Relaxed structures: Fm-3m Na2S(111) on P-3m1 MgAl2C2(0001)

4 cells of Na2S(111) on 7 of MgAl2C2(0001), with [1-10] along [5-4-10]; the film is strained by −2.8% and −2.8% in the plane and +1.8% along its normal. The learned potential PET-MAD placed the film on the substrate, for up to three pairs of terminations. DFT then relaxed up to 6 Å on each side of the interface, with the rest of the substrate held and the rest of the film rigid, and the same atoms of each slab alone.

The interface (56 Al, 56 C, 28 Mg, 40 Na and 20 S atoms), relaxed in r2SCAN+rVV10:
200
Lattice="-1.6831 8.7457 0 -6.7324 -5.8304 0 0 0 56" pbc="T T F"
Al -6.733 -1.94 7.566
Al -3.367 -1.94 7.566
Al -5.05 0.975 7.566
Al -1.684 0.975 7.566
Al -6.733 3.891 7.566
Al -3.367 3.891 7.566
Al -1.684 6.806 7.566
C -6.733 -3.885 7.997
C -5.05 -0.969 7.997
C -1.683 -0.969 7.997
C -6.733 1.946 7.997
C -3.367 1.946 7.997
C -5.05 4.861 7.997
C -1.683 4.861 7.997
Mg -6.732 -5.827 9.583
Mg -5.048 -2.911 9.583
Mg -6.732 0.004 9.583
Mg -3.365 0.004 9.583
Mg -5.048 2.919 9.583
Mg -1.682 2.919 9.583
Mg -3.365 5.834 9.583
C -6.732 -1.942 11.139
C -3.366 -1.942 11.139
C -5.049 0.973 11.139
C -1.682 0.973 11.139
C -6.732 3.888 11.139
C -3.365 3.888 11.139
C -1.682 6.803 11.139
Al -6.733 -3.886 11.6
Al -5.05 -0.971 11.6
Al -1.684 -0.971 11.6
Al -6.733 1.945 11.6
Al -3.367 1.945 11.6
Al -5.05 4.86 11.6
Al -1.684 4.86 11.6
Al -6.732 -1.943 13.332
Al -3.366 -1.944 13.332
Al -5.049 0.972 13.332
Al -1.683 0.972 13.332
Al -6.732 3.887 13.332
Al -3.366 3.887 13.332
Al -1.683 6.802 13.332
C -6.732 -3.887 13.796
C -5.049 -0.972 13.796
C -1.683 -0.972 13.796
C -6.732 1.944 13.796
C -3.366 1.944 13.796
C -5.049 4.859 13.796
C -1.683 4.859 13.796
Mg -5.049 -2.915 15.35
Mg -6.732 0 15.35
Mg -3.366 0 15.35
Mg 0 0 15.35
Mg -5.049 2.915 15.35
Mg -1.683 2.915 15.35
Mg -3.366 5.831 15.35
C -6.732 -1.943 16.903
C -3.366 -1.944 16.903
C -5.049 0.972 16.903
C -1.683 0.972 16.903
C -6.732 3.887 16.903
C -3.366 3.887 16.903
C -1.683 6.802 16.903
Al -6.732 -3.887 17.368
Al -5.049 -0.972 17.368
Al -1.683 -0.972 17.368
Al -6.732 1.944 17.368
Al -3.366 1.944 17.368
Al -5.049 4.859 17.368
Al -1.683 4.859 17.368
Al -6.732 -1.943 19.092
Al -3.366 -1.944 19.092
Al -5.049 0.972 19.092
Al -1.683 0.972 19.092
Al -6.732 3.887 19.092
Al -3.366 3.887 19.092
Al -1.683 6.802 19.092
C -6.732 -3.887 19.556
C -5.049 -0.972 19.556
C -1.683 -0.972 19.556
C -6.732 1.944 19.556
C -3.366 1.944 19.556
C -5.049 4.859 19.556
C -1.683 4.859 19.556
Mg -5.049 -2.915 21.11
Mg -6.732 0 21.11
Mg -3.366 0 21.11
Mg 0 0 21.11
Mg -5.049 2.915 21.11
Mg -1.683 2.915 21.11
Mg -3.366 5.831 21.11
C -6.732 -1.943 22.663
C -3.366 -1.944 22.663
C -5.049 0.972 22.663
C -1.683 0.972 22.663
C -6.732 3.887 22.663
C -3.366 3.887 22.663
C -1.683 6.802 22.663
Al -6.732 -3.887 23.128
Al -5.049 -0.972 23.128
Al -1.683 -0.972 23.128
Al -6.732 1.944 23.128
Al -3.366 1.944 23.128
Al -5.049 4.859 23.128
Al -1.683 4.859 23.128
Al -6.731 -1.939 24.838
Al -3.365 -1.949 24.856
Al -5.038 0.963 24.862
Al -1.683 0.973 24.865
Al -6.749 3.882 24.86
Al -3.367 3.901 24.87
Al -1.68 6.805 24.866
C -6.736 -3.876 25.325
C -5.049 -0.981 25.326
C -1.685 -0.974 25.336
C -6.726 1.938 25.32
C -3.363 1.95 25.305
C -5.065 4.858 25.316
C -1.672 4.862 25.321
Mg -5.071 -2.91 26.849
Mg -5.07 2.907 26.822
Mg -1.664 2.944 26.844
Mg -6.722 -0.018 26.873
Mg -3.318 -0.039 26.91
Mg -3.368 5.901 26.938
Mg -0.047 -0.021 26.959
C -3.389 3.913 28.336
C -5.013 0.964 28.393
C -3.349 -1.953 28.546
C -1.681 0.99 28.457
C -6.765 3.85 28.472
C -1.703 6.82 28.54
C -6.743 -1.913 28.56
Al -3.355 1.99 28.744
Al -5.084 4.823 28.808
Al -6.741 -3.871 28.905
Al -5.024 -0.961 28.898
Al -6.694 1.891 28.868
Al -1.737 4.87 28.894
Al -1.691 -0.924 29.116
Na -6.863 -1.546 31.499
Na -7.656 2.941 31.495
Na -4.392 5.741 31.521
Na -3.602 1.404 31.576
S -1.819 -0.563 32.119
S -5.204 -3.442 32.517
S -6.071 0.931 32.471
S -2.678 3.826 32.456
Na -1.851 6.27 33.342
Na -4.359 -1.018 33.388
Na -1.006 1.876 33.37
Na -5.208 3.358 33.462
Na -1.837 -0.544 35.228
Na -5.218 -3.444 35.277
Na -6.065 0.924 35.258
Na -2.675 3.844 35.251
S -4.355 -1.011 36.226
S -1.013 1.879 36.225
S -1.855 6.277 36.225
S -5.209 3.354 36.266
Na -6.895 -1.504 37.215
Na -3.529 1.411 37.215
Na -7.736 2.869 37.215
Na -4.37 5.784 37.215
Na -4.37 -1.019 39.069
Na -1.004 1.896 39.069
Na -5.211 3.354 39.069
Na -1.845 6.269 39.069
S -6.895 -1.504 40.047
S -3.528 1.411 40.047
S -7.736 2.868 40.047
S -4.37 5.784 40.047
Na -5.212 -3.448 41.023
Na -1.845 -0.532 41.023
Na -6.053 0.925 41.023
Na -2.687 3.841 41.023
Na -6.894 -1.505 42.877
Na -3.528 1.411 42.877
Na -7.736 2.868 42.877
Na -4.37 5.783 42.877
S -5.212 -3.448 43.854
S -1.845 -0.533 43.854
S -6.053 0.925 43.854
S -2.687 3.84 43.854
Na -4.372 -1.02 44.826
Na -1.006 1.895 44.826
Na -5.213 3.353 44.826
Na -1.847 6.268 44.826
Na -5.203 -3.446 46.656
Na -1.836 -0.531 46.656
Na -6.044 0.927 46.656
Na -2.678 3.842 46.656
S -4.36 -1.017 47.669
S -0.994 1.898 47.669
S -5.202 3.356 47.669
S -1.836 6.271 47.669
Na -6.889 -1.504 48.581
Na -3.523 1.411 48.581
Na -7.731 2.869 48.581
Na -4.364 5.784 48.581

The strained slab of Fm-3m Na2S(111) alone (40 Na and 20 S atoms), relaxed in r2SCAN+rVV10:
60
Lattice="-1.6831 8.7457 0 -6.7324 -5.8304 0 0 0 30.24" pbc="T T F"
Na -6.91 -1.482 6.591
Na -3.542 1.432 6.593
Na -7.752 2.889 6.591
Na -4.386 5.804 6.592
S -5.226 -3.428 7.506
S -1.859 -0.512 7.506
S -6.066 0.945 7.508
S -2.7 3.862 7.51
Na -4.383 -0.999 8.518
Na -1.019 1.918 8.519
Na -5.227 3.374 8.519
Na -1.859 6.292 8.517
Na -5.231 -3.424 10.338
Na -1.863 -0.506 10.342
Na -6.073 0.949 10.344
Na -2.707 3.865 10.345
S -4.386 -0.994 11.319
S -1.02 1.922 11.322
S -5.229 3.38 11.32
S -1.862 6.295 11.321
Na -6.913 -1.479 12.284
Na -3.546 1.437 12.284
Na -7.754 2.894 12.284
Na -4.388 5.809 12.284
Na -4.388 -0.993 14.138
Na -1.021 1.922 14.138
Na -5.229 3.379 14.138
Na -1.863 6.295 14.138
S -6.912 -1.479 15.115
S -3.546 1.436 15.115
S -7.754 2.894 15.115
S -4.388 5.809 15.115
Na -5.23 -3.422 16.091
Na -1.863 -0.507 16.091
Na -6.071 0.951 16.091
Na -2.705 3.866 16.091
Na -6.912 -1.479 17.945
Na -3.546 1.436 17.945
Na -7.754 2.893 17.945
Na -4.388 5.809 17.945
S -5.229 -3.423 18.922
S -1.863 -0.507 18.922
S -6.071 0.95 18.922
S -2.705 3.865 18.922
Na -4.39 -0.995 19.895
Na -1.024 1.921 19.895
Na -5.231 3.378 19.895
Na -1.865 6.294 19.895
Na -5.221 -3.421 21.724
Na -1.854 -0.505 21.724
Na -6.062 0.952 21.724
Na -2.696 3.867 21.724
S -4.378 -0.992 22.737
S -1.012 1.924 22.737
S -5.22 3.381 22.737
S -1.854 6.297 22.737
Na -6.907 -1.479 23.649
Na -3.541 1.436 23.649
Na -7.748 2.894 23.649
Na -4.382 5.809 23.649
